Relaxed structures: R3m InSe(0001) on F-43m LiZnN(110)

5 cells of InSe(0001) on 4 of LiZnN(110), with [10-10] along [1-10]; the film is strained by −1.3% and −3.3% in the plane and +1.7% along its normal. The learned potential PET-MAD placed the film on the substrate, for up to three pairs of terminations. DFT then relaxed up to 6 Å on each side of the interface, with the rest of the substrate held and the rest of the film rigid, and the same atoms of each slab alone.

The interface (30 In, 52 Li, 52 N, 30 Se and 52 Zn atoms), relaxed in r2SCAN+rVV10:
216
Lattice="-6.8727 0 0 -3.4364 -9.7195 0 0 0 60.48" pbc="T T F"
Li -6.876 -9.717 7.083
Li -3.439 -9.717 7.083
Li -6.876 -4.857 7.083
Li -3.439 -4.857 7.083
N -8.588 -6.1 7.441
N -5.152 -6.1 7.441
N -5.152 -1.24 7.441
N -1.715 -1.24 7.441
Zn -6.872 -7.07 7.599
Zn -3.436 -7.07 7.599
Zn -6.872 -2.211 7.599
Zn -3.436 -2.211 7.599
Zn -8.592 -4.88 9.039
Zn -5.156 -4.88 9.039
Zn -5.156 -0.02 9.039
Zn -1.719 -0.02 9.039
N -6.872 -8.512 9.064
N -3.436 -8.512 9.064
N -6.872 -3.652 9.064
N -3.436 -3.652 9.064
Li -8.59 -7.34 9.178
Li -5.154 -7.34 9.178
Li -5.154 -2.48 9.178
Li -1.718 -2.48 9.178
Li -6.873 -9.715 10.797
Li -3.437 -9.715 10.797
Zn -6.872 -7.274 10.836
Zn -3.435 -7.274 10.836
N -8.59 -6.074 10.826
N -5.154 -6.074 10.826
Li -6.873 -4.855 10.797
Li -3.437 -4.855 10.797
Zn -6.872 -2.414 10.836
Zn -3.436 -2.414 10.836
N -5.154 -1.214 10.826
N -1.717 -1.214 10.826
N -6.873 -8.505 12.523
N -3.436 -8.505 12.523
Li -8.591 -7.29 12.523
Li -5.154 -7.29 12.523
Zn -5.155 -4.86 12.523
Zn -1.718 -4.86 12.523
N -6.873 -3.645 12.523
N -3.436 -3.645 12.523
Li -5.154 -2.43 12.523
Li -1.718 -2.43 12.523
Zn -5.154 0 12.523
Zn -1.718 0 12.523
Zn -6.873 -7.29 14.241
Zn -3.436 -7.29 14.241
N -8.591 -6.075 14.241
N -5.154 -6.075 14.241
Li -6.873 -4.86 14.241
Li -3.436 -4.86 14.241
Zn -6.873 -2.43 14.241
Zn -3.436 -2.43 14.241
N -5.154 -1.215 14.241
N -1.718 -1.215 14.241
Li -3.436 0 14.241
Li 0 0 14.241
N -6.873 -8.505 15.959
N -3.436 -8.505 15.959
Li -8.591 -7.29 15.959
Li -5.154 -7.29 15.959
Zn -5.155 -4.86 15.959
Zn -1.718 -4.86 15.959
N -6.873 -3.645 15.959
N -3.436 -3.645 15.959
Li -5.154 -2.43 15.959
Li -1.718 -2.43 15.959
Zn -5.154 0 15.959
Zn -1.718 0 15.959
Zn -6.873 -7.29 17.677
Zn -3.436 -7.29 17.677
N -8.591 -6.075 17.677
N -5.154 -6.075 17.677
Li -6.873 -4.86 17.677
Li -3.436 -4.86 17.677
Zn -6.873 -2.43 17.677
Zn -3.436 -2.43 17.677
N -5.154 -1.215 17.677
N -1.718 -1.215 17.677
Li -3.436 0 17.677
Li 0 0 17.677
N -6.873 -8.505 19.395
N -3.436 -8.505 19.395
Li -8.591 -7.29 19.395
Li -5.154 -7.29 19.395
Zn -5.155 -4.86 19.395
Zn -1.718 -4.86 19.395
N -6.873 -3.645 19.395
N -3.436 -3.645 19.395
Li -5.154 -2.43 19.395
Li -1.718 -2.43 19.395
Zn -5.154 0 19.395
Zn -1.718 0 19.395
Zn -6.873 -7.29 21.114
Zn -3.436 -7.29 21.114
N -8.591 -6.075 21.114
N -5.154 -6.075 21.114
Li -6.873 -4.86 21.114
Li -3.436 -4.86 21.114
Zn -6.873 -2.43 21.114
Zn -3.436 -2.43 21.114
N -5.154 -1.215 21.114
N -1.718 -1.215 21.114
Li -3.436 0 21.114
Li 0 0 21.114
N -6.873 -8.505 22.832
N -3.436 -8.505 22.832
Li -8.591 -7.29 22.832
Li -5.154 -7.29 22.832
Zn -5.155 -4.86 22.832
Zn -1.718 -4.86 22.832
N -6.873 -3.645 22.832
N -3.436 -3.645 22.832
Li -5.154 -2.43 22.832
Li -1.718 -2.43 22.832
Zn -5.154 0 22.832
Zn -1.718 0 22.832
Zn -6.873 -7.264 24.518
Zn -3.437 -7.263 24.514
N -8.591 -6.071 24.531
N -5.156 -6.071 24.531
Zn -6.873 -2.402 24.512
Zn -3.437 -2.406 24.519
N -5.155 -1.211 24.53
N -1.719 -1.211 24.53
Li -6.874 -9.704 24.577
Li -3.437 -9.702 24.58
Li -6.873 -4.843 24.574
Li -3.438 -4.845 24.584
Li -8.601 -7.326 26.186
Li -5.146 -7.325 26.185
Li -5.169 -2.466 26.184
Li -1.704 -2.466 26.184
N -6.874 -8.503 26.29
N -3.438 -8.501 26.295
Zn -8.582 -4.861 26.332
Zn -5.168 -4.86 26.334
N -6.874 -3.64 26.289
N -3.438 -3.644 26.29
Zn -5.156 -0.001 26.331
Zn -1.721 -0.001 26.331
Zn -3.437 -2.204 27.743
Zn -6.873 -7.069 27.753
Zn -3.438 -7.07 27.786
Zn -6.873 -2.223 27.794
N -8.592 -6.099 27.913
N -5.156 -6.098 27.914
N -5.157 -1.242 27.911
N -1.719 -1.243 27.91
Li -6.878 -9.709 28.307
Li -3.443 -9.7 28.271
Li -6.884 -4.852 28.347
Li -3.438 -4.833 28.25
Se -3.472 -8.891 30.83
Se -6.884 -6.991 30.811
Se -6.898 -3.1 30.764
Se -3.459 -4.991 30.887
Se -3.443 -1.121 30.861
In -9.135 -6.961 32.145
In -5.729 -1.144 32.118
In -5.731 -8.899 32.197
In -5.751 -5.026 32.157
In -2.257 -3.058 32.176
In -9.184 -6.963 34.935
In -5.75 -5.019 34.942
In -5.755 -1.135 34.924
In -5.739 -8.904 34.959
In -2.301 -3.072 34.95
Se -3.473 -8.906 36.259
Se -6.909 -6.963 36.259
Se -3.473 -5.019 36.259
Se -6.909 -3.075 36.259
Se -3.473 -1.131 36.259
Se -8.056 -8.905 39.413
Se -4.62 -6.961 39.413
Se -8.056 -5.017 39.413
Se -4.62 -3.073 39.413
Se -1.183 -1.129 39.413
In -3.459 -8.904 40.733
In -6.896 -6.961 40.733
In -3.459 -5.017 40.733
In -6.896 -3.073 40.733
In -3.459 -1.129 40.733
In -3.458 -8.907 43.516
In -6.894 -6.963 43.516
In -3.458 -5.02 43.516
In -6.894 -3.076 43.516
In -3.458 -1.132 43.516
Se -8.055 -8.906 44.836
Se -4.618 -6.963 44.836
Se -8.055 -5.019 44.836
Se -4.618 -3.075 44.836
Se -1.182 -1.131 44.836
Se -5.765 -8.905 47.99
Se -9.202 -6.961 47.99
Se -5.765 -5.017 47.99
Se -2.329 -3.073 47.99
Se -5.765 -1.129 47.99
In -8.041 -8.904 49.311
In -4.605 -6.961 49.311
In -8.041 -5.017 49.311
In -4.605 -3.073 49.311
In -1.168 -1.129 49.311
In -8.044 -8.909 52.097
In -4.607 -6.965 52.097
In -8.044 -5.021 52.097
In -4.607 -3.077 52.097
In -1.171 -1.133 52.097
Se -5.772 -8.91 53.417
Se -9.208 -6.966 53.417
Se -5.772 -5.022 53.417
Se -2.336 -3.078 53.417
Se -5.772 -1.134 53.417

The strained slab of R3m InSe(0001) alone (30 In and 30 Se atoms), relaxed in r2SCAN+rVV10:
60
Lattice="-6.8727 0 0 -3.4364 -9.7195 0 0 0 35.84" pbc="T T F"
Se -3.48 -8.901 6.631
Se -6.914 -6.959 6.631
Se -3.479 -5.015 6.631
Se -6.915 -3.072 6.631
Se -3.481 -1.125 6.63
In -5.752 -8.901 7.952
In -9.187 -6.958 7.952
In -5.751 -5.016 7.952
In -2.318 -3.068 7.951
In -5.753 -1.127 7.951
In -5.752 -8.898 10.734
In -9.188 -6.955 10.734
In -5.752 -5.01 10.734
In -2.317 -3.066 10.734
In -5.751 -1.123 10.733
Se -3.48 -8.898 12.052
Se -6.916 -6.954 12.052
Se -3.48 -5.01 12.052
Se -6.916 -3.066 12.052
Se -3.48 -1.122 12.052
Se -8.063 -8.896 15.206
Se -4.627 -6.952 15.206
Se -8.063 -5.008 15.206
Se -4.627 -3.064 15.206
Se -1.191 -1.12 15.206
In -3.466 -8.896 16.526
In -6.903 -6.952 16.526
In -3.466 -5.008 16.526
In -6.903 -3.064 16.526
In -3.466 -1.12 16.526
In -3.465 -8.899 19.309
In -6.901 -6.955 19.309
In -3.465 -5.011 19.309
In -6.901 -3.067 19.309
In -3.465 -1.123 19.309
Se -8.062 -8.898 20.629
Se -4.625 -6.954 20.629
Se -8.062 -5.01 20.629
Se -4.625 -3.066 20.629
Se -1.189 -1.122 20.629
Se -5.772 -8.896 23.783
Se -9.209 -6.952 23.783
Se -5.772 -5.008 23.783
Se -2.336 -3.064 23.783
Se -5.772 -1.12 23.783
In -8.048 -8.896 25.104
In -4.612 -6.952 25.104
In -8.048 -5.008 25.104
In -4.612 -3.064 25.104
In -1.176 -1.12 25.104
In -8.051 -8.9 27.89
In -4.615 -6.956 27.89
In -8.051 -5.012 27.89
In -4.615 -3.068 27.89
In -1.178 -1.124 27.89
Se -5.779 -8.901 29.21
Se -9.216 -6.957 29.21
Se -5.779 -5.013 29.21
Se -2.343 -3.069 29.21
Se -5.779 -1.125 29.21
